Relaxed structures: Pm-3m VRh3(100) on Fm-3m CaS(100)

5 cells of VRh3(100) on 4 of CaS(100), with [02-1] along [011]; the film is strained by −4.6% and −4.6% in the plane and +4.1% along its normal. The learned potential PET-MAD placed the film on the substrate, for up to three pairs of terminations. DFT then relaxed up to 6 Å on each side of the interface, with the rest of the substrate held and the rest of the film rigid, and the same atoms of each slab alone.

The interface (28 Ca, 60 Rh, 28 S and 20 V atoms), relaxed in r2SCAN+rVV10:
136
Lattice="8.0386 0 0 0 8.0386 0 0 0 48" pbc="T T F"
S 2.013 2.008 7.451
S 6.032 2.008 7.451
Ca 0.003 4.017 7.532
Ca 4.023 4.017 7.532
S 2.013 6.027 7.451
S 6.032 6.027 7.451
Ca 0.003 8.036 7.532
Ca 4.023 8.036 7.532
S 0 -0.001 10.326
S 4.02 -0.001 10.326
Ca 2.012 2.009 10.291
Ca 6.031 2.009 10.291
S 0 4.019 10.326
S 4.02 4.019 10.326
Ca 2.012 6.028 10.291
Ca 6.031 6.028 10.291
Ca 0 0 13.148
Ca 4.019 0 13.148
S 2.01 2.01 13.148
S 6.029 2.01 13.148
Ca 0 4.019 13.148
Ca 4.019 4.019 13.148
S 2.01 6.029 13.148
S 6.029 6.029 13.148
S 0 0 15.991
S 4.019 0 15.991
Ca 2.01 2.01 15.991
Ca 6.029 2.01 15.991
S 0 4.019 15.991
S 4.019 4.019 15.991
Ca 2.01 6.029 15.991
Ca 6.029 6.029 15.991
Ca 0 0 18.833
Ca 4.019 0 18.833
S 2.01 2.01 18.833
S 6.029 2.01 18.833
Ca 0 4.019 18.833
Ca 4.019 4.019 18.833
S 2.01 6.029 18.833
S 6.029 6.029 18.833
S 4.019 0 21.639
S 0 4.019 21.639
S 4.019 4.019 21.642
S 0 0 21.664
Ca 2.008 2.012 21.684
Ca 6.026 2.008 21.684
Ca 2.012 6.03 21.684
Ca 6.03 6.026 21.684
Ca 4.019 0 24.391
Ca 0 4.019 24.391
Ca 4.019 4.019 24.448
Ca 0 0 24.453
S 2.017 2.009 24.623
S 6.03 2.017 24.624
S 2.009 6.021 24.623
S 6.021 6.029 24.623
Rh 5.639 0.859 26.807
Rh 0.861 2.398 26.807
Rh 7.179 5.638 26.807
Rh 2.401 7.178 26.807
V 3.204 1.682 27
V 6.356 3.202 27
V 1.684 4.835 27
V 4.837 6.354 26.999
Rh 4.02 4.019 27.149
V 0.001 8.037 27.35
Rh 0.001 4.018 28.756
Rh 4.02 8.037 28.757
Rh 1.639 0.797 28.882
Rh 7.241 1.637 28.881
Rh 0.799 6.399 28.881
Rh 6.401 7.239 28.881
Rh 4.83 2.384 28.967
Rh 2.385 3.208 28.967
Rh 5.654 4.828 28.967
Rh 3.21 5.653 28.968
Rh 5.621 0.788 30.881
V 3.219 1.612 30.947
Rh 0.79 2.417 30.881
V 6.426 3.217 30.947
Rh 4.02 4.018 30.899
V 1.614 4.819 30.948
Rh 7.25 5.619 30.881
V 4.821 6.425 30.947
Rh 2.419 7.248 30.881
V 0.001 8.038 30.927
Rh 1.608 0.803 32.85
Rh 7.235 1.607 32.85
Rh 4.824 2.41 32.85
Rh 2.412 3.214 32.85
Rh 0.001 4.018 32.85
Rh 5.628 4.822 32.85
Rh 3.216 5.626 32.85
Rh 0.804 6.43 32.85
Rh 6.432 7.234 32.85
Rh 4.02 8.037 32.85
Rh 5.628 0.803 34.812
V 3.216 1.607 34.812
Rh 0.804 2.41 34.812
V 6.432 3.214 34.812
Rh 4.02 4.018 34.812
V 1.608 4.822 34.812
Rh 7.235 5.626 34.812
V 4.824 6.43 34.812
Rh 2.412 7.234 34.812
V 0.001 8.037 34.812
Rh 1.608 0.802 36.739
Rh 7.235 1.606 36.739
Rh 4.823 2.41 36.739
Rh 2.412 3.213 36.739
Rh 0 4.018 36.739
Rh 5.628 4.821 36.739
Rh 3.216 5.626 36.739
Rh 0.805 6.429 36.739
Rh 6.431 7.233 36.739
Rh 4.02 8.037 36.739
Rh 5.627 0.803 38.686
Rh 0.804 2.41 38.686
Rh 4.019 4.018 38.686
Rh 7.234 5.626 38.686
Rh 2.411 7.233 38.686
V 3.215 1.606 38.757
V 6.431 3.214 38.757
V 1.607 4.821 38.757
V 4.823 6.429 38.757
V 0 8.037 38.757
Rh 1.61 0.803 40.574
Rh 7.236 1.607 40.574
Rh 4.825 2.411 40.574
Rh 2.413 3.214 40.574
Rh 0.002 4.019 40.574
Rh 5.629 4.822 40.574
Rh 3.217 5.627 40.574
Rh 0.805 6.43 40.574
Rh 6.433 7.234 40.574
Rh 4.021 8.037 40.574

The strained slab of Pm-3m VRh3(100) alone (60 Rh and 20 V atoms), relaxed in r2SCAN+rVV10:
80
Lattice="8.0386 0 0 0 8.0386 0 0 0 26.88" pbc="T T F"
Rh 5.617 0.802 6.593
Rh 0.795 2.41 6.593
Rh 4.01 4.018 6.593
Rh 7.224 5.627 6.593
Rh 2.402 7.234 6.593
V 3.226 1.604 6.789
V 6.441 3.211 6.789
V 1.617 4.819 6.789
V 4.833 6.426 6.789
V 0.01 8.034 6.789
Rh 1.609 0.801 8.581
Rh 7.236 1.605 8.58
Rh 4.824 2.409 8.58
Rh 2.413 3.213 8.581
Rh 0.001 4.017 8.58
Rh 5.628 4.82 8.581
Rh 3.216 5.624 8.58
Rh 0.805 6.428 8.58
Rh 6.432 7.232 8.582
Rh 4.02 8.036 8.581
Rh 5.628 0.801 10.56
V 3.218 1.605 10.614
Rh 0.805 2.409 10.56
V 6.433 3.213 10.614
Rh 4.021 4.016 10.56
V 1.61 4.82 10.614
Rh 7.236 5.624 10.56
V 4.826 6.428 10.614
Rh 2.413 7.232 10.56
V 0.002 8.036 10.614
Rh 1.609 0.801 12.523
Rh 7.236 1.605 12.523
Rh 4.825 2.409 12.523
Rh 2.413 3.213 12.523
Rh 0.002 4.017 12.523
Rh 5.629 4.82 12.523
Rh 3.217 5.624 12.523
Rh 0.805 6.428 12.523
Rh 6.433 7.232 12.523
Rh 4.021 8.036 12.523
Rh 5.629 0.801 14.485
V 3.217 1.605 14.485
Rh 0.805 2.409 14.485
V 6.433 3.213 14.485
Rh 4.021 4.017 14.485
V 1.609 4.82 14.485
Rh 7.236 5.624 14.485
V 4.825 6.428 14.485
Rh 2.413 7.232 14.485
V 0.002 8.036 14.485
Rh 1.609 0.801 16.412
Rh 7.236 1.604 16.412
Rh 4.824 2.409 16.412
Rh 2.413 3.212 16.412
Rh 0.001 4.016 16.412
Rh 5.629 4.819 16.412
Rh 3.217 5.624 16.412
Rh 0.806 6.427 16.412
Rh 6.432 7.232 16.412
Rh 4.021 8.035 16.412
Rh 5.628 0.801 18.359
V 3.216 1.604 18.43
Rh 0.805 2.409 18.359
V 6.431 3.212 18.43
Rh 4.02 4.016 18.359
V 1.608 4.82 18.43
Rh 7.236 5.624 18.359
V 4.824 6.427 18.43
Rh 2.412 7.232 18.359
V 0.001 8.035 18.43
Rh 1.611 0.802 20.246
Rh 7.237 1.605 20.247
Rh 4.826 2.409 20.246
Rh 2.414 3.213 20.247
Rh 0.003 4.017 20.246
Rh 5.63 4.82 20.247
Rh 3.218 5.625 20.246
Rh 0.806 6.428 20.247
Rh 6.434 7.233 20.246
Rh 4.022 8.036 20.247

The interface (28 Ca, 60 Rh, 28 S and 20 V atoms), relaxed in r2SCAN+rVV10:
136
Lattice="8.0386 0 0 0 8.0386 0 0 0 48" pbc="T T F"
S 2.013 2.008 7.44
S 6.032 2.008 7.44
S 2.013 6.027 7.44
S 6.032 6.027 7.44
Ca 0.003 4.017 7.521
Ca 4.023 4.017 7.521
Ca 0.003 8.036 7.521
Ca 4.023 8.036 7.521
S 0 -0.001 10.314
S 4.02 -0.001 10.314
Ca 2.012 2.009 10.28
Ca 6.031 2.009 10.28
S 0 4.019 10.314
S 4.02 4.019 10.314
Ca 2.012 6.028 10.28
Ca 6.031 6.028 10.28
Ca 0 0 13.137
Ca 4.019 0 13.137
S 2.01 2.01 13.137
S 6.029 2.01 13.137
Ca 0 4.019 13.137
Ca 4.019 4.019 13.137
S 2.01 6.029 13.137
S 6.029 6.029 13.137
S 0 0 15.979
S 4.019 0 15.979
Ca 2.01 2.01 15.979
Ca 6.029 2.01 15.979
S 0 4.019 15.979
S 4.019 4.019 15.979
Ca 2.01 6.029 15.979
Ca 6.029 6.029 15.979
Ca 0 0 18.821
Ca 4.019 0 18.821
S 2.01 2.01 18.821
S 6.029 2.01 18.821
Ca 0 4.019 18.821
Ca 4.019 4.019 18.821
S 2.01 6.029 18.821
S 6.029 6.029 18.821
S 0 0 21.642
S 4.019 0 21.627
S 0 4.02 21.627
S 4.019 4.02 21.63
Ca 2.008 2.009 21.662
Ca 6.03 2.009 21.662
Ca 2.009 6.031 21.662
Ca 6.031 6.03 21.662
Ca 0 0.001 24.441
Ca 4.019 0 24.405
Ca 0 4.02 24.405
Ca 4.019 4.02 24.408
S 2.017 2.005 24.561
S 6.035 2.017 24.562
S 2.004 6.023 24.561
S 6.023 6.036 24.561
Rh 1.645 0.808 26.895
Rh 7.234 1.648 26.894
Rh 4.835 2.414 26.908
Rh 2.411 3.207 26.908
Rh 5.629 4.838 26.907
Rh 3.204 5.631 26.908
Rh 0.805 6.397 26.895
Rh 6.394 7.237 26.895
Rh 4.02 0.003 27.121
Rh 0.001 4.022 27.121
V 0.001 0.003 28.667
V 3.228 1.639 28.808
V 6.404 3.23 28.808
Rh 4.02 4.022 28.831
V 1.636 4.814 28.808
V 4.812 6.406 28.807
Rh 5.684 0.799 28.885
Rh 0.796 2.358 28.885
Rh 7.243 5.686 28.885
Rh 2.356 7.245 28.885
Rh 4.02 0.003 30.795
Rh 1.61 0.804 30.848
Rh 7.238 1.613 30.848
Rh 4.815 2.411 30.807
Rh 2.409 3.228 30.807
Rh 0.001 4.022 30.795
Rh 5.631 4.817 30.807
Rh 3.225 5.633 30.807
Rh 0.802 6.432 30.848
Rh 6.43 7.24 30.848
V 0.001 0.003 32.767
Rh 5.628 0.807 32.767
V 3.216 1.611 32.767
Rh 0.805 2.415 32.767
V 6.432 3.219 32.767
Rh 4.02 4.022 32.767
V 1.609 4.826 32.767
Rh 7.236 5.63 32.767
V 4.824 6.434 32.767
Rh 2.412 7.238 32.767
Rh 4.02 0.003 34.729
Rh 1.609 0.807 34.729
Rh 7.236 1.611 34.729
Rh 4.824 2.415 34.729
Rh 2.412 3.219 34.729
Rh 0.001 4.022 34.729
Rh 5.628 4.826 34.729
Rh 3.216 5.63 34.729
Rh 0.805 6.434 34.729
Rh 6.432 7.238 34.729
V 0.004 0.004 36.616
V 3.219 1.612 36.616
V 6.435 3.22 36.616
V 1.611 4.828 36.616
V 4.827 6.435 36.616
Rh 5.626 0.806 36.688
Rh 0.803 2.413 36.688
Rh 4.019 4.021 36.688
Rh 7.234 5.629 36.688
Rh 2.411 7.236 36.688
Rh 4.019 0.001 38.643
Rh 1.607 0.805 38.644
Rh 7.234 1.609 38.643
Rh 4.822 2.413 38.644
Rh 2.411 3.217 38.643
Rh 8.038 4.021 38.644
Rh 5.627 4.824 38.643
Rh 3.215 5.629 38.644
Rh 0.803 6.432 38.643
Rh 6.43 7.236 38.644
V 0.008 0.002 40.489
V 3.223 1.61 40.489
V 6.439 3.218 40.489
V 1.616 4.825 40.489
V 4.831 6.433 40.489
Rh 5.622 0.81 40.618
Rh 0.798 2.417 40.618
Rh 4.014 4.025 40.618
Rh 7.229 5.633 40.618
Rh 2.406 7.241 40.618

The strained slab of Pm-3m VRh3(100) alone (60 Rh and 20 V atoms), relaxed in r2SCAN+rVV10:
80
Lattice="8.0386 0 0 0 8.0386 0 0 0 26.88" pbc="T T F"
Rh 4.022 0.001 6.583
Rh 1.61 0.805 6.582
Rh 7.237 1.609 6.582
Rh 4.825 2.413 6.583
Rh 2.414 3.217 6.583
Rh 0.002 4.021 6.583
Rh 5.629 4.825 6.583
Rh 3.218 5.628 6.583
Rh 0.806 6.432 6.582
Rh 6.433 7.236 6.583
V 0.002 0.001 8.38
V 3.218 1.609 8.38
V 6.433 3.217 8.38
V 1.61 4.824 8.38
V 4.825 6.432 8.38
Rh 5.629 0.805 8.518
Rh 0.806 2.413 8.518
Rh 4.022 4.021 8.518
Rh 7.237 5.628 8.518
Rh 2.414 7.236 8.518
Rh 4.022 0.001 10.445
Rh 1.61 0.805 10.445
Rh 7.237 1.609 10.445
Rh 4.825 2.413 10.445
Rh 2.414 3.217 10.445
Rh 0.002 4.021 10.445
Rh 5.629 4.824 10.445
Rh 3.218 5.628 10.445
Rh 0.806 6.432 10.445
Rh 6.433 7.236 10.445
V 0.002 0.002 12.395
Rh 5.629 0.805 12.395
V 3.218 1.609 12.395
Rh 0.806 2.413 12.395
V 6.433 3.217 12.395
Rh 4.022 4.021 12.395
V 1.61 4.825 12.395
Rh 7.237 5.628 12.395
V 4.825 6.432 12.395
Rh 2.414 7.236 12.395
Rh 4.022 0.002 14.358
Rh 1.61 0.805 14.358
Rh 7.237 1.609 14.358
Rh 4.825 2.413 14.358
Rh 2.414 3.217 14.358
Rh 0.002 4.021 14.358
Rh 5.629 4.825 14.358
Rh 3.218 5.628 14.358
Rh 0.806 6.432 14.358
Rh 6.433 7.236 14.358
V 0.005 0.003 16.245
V 3.221 1.611 16.245
V 6.436 3.218 16.245
V 1.613 4.826 16.245
V 4.828 6.434 16.245
Rh 5.628 0.804 16.316
Rh 0.805 2.412 16.316
Rh 4.02 4.019 16.316
Rh 7.236 5.627 16.316
Rh 2.412 7.235 16.316
Rh 4.021 0 18.272
Rh 1.608 0.804 18.272
Rh 7.236 1.607 18.272
Rh 4.824 2.412 18.272
Rh 2.413 3.215 18.272
Rh 0.001 4.019 18.272
Rh 5.628 4.823 18.272
Rh 3.216 5.627 18.272
Rh 0.805 6.431 18.272
Rh 6.431 7.235 18.272
V 0.009 0.001 20.118
V 3.225 1.608 20.118
V 6.44 3.216 20.118
V 1.617 4.824 20.118
V 4.833 6.431 20.118
Rh 5.623 0.808 20.247
Rh 0.8 2.416 20.247
Rh 4.016 4.024 20.247
Rh 7.231 5.631 20.247
Rh 2.408 7.239 20.247
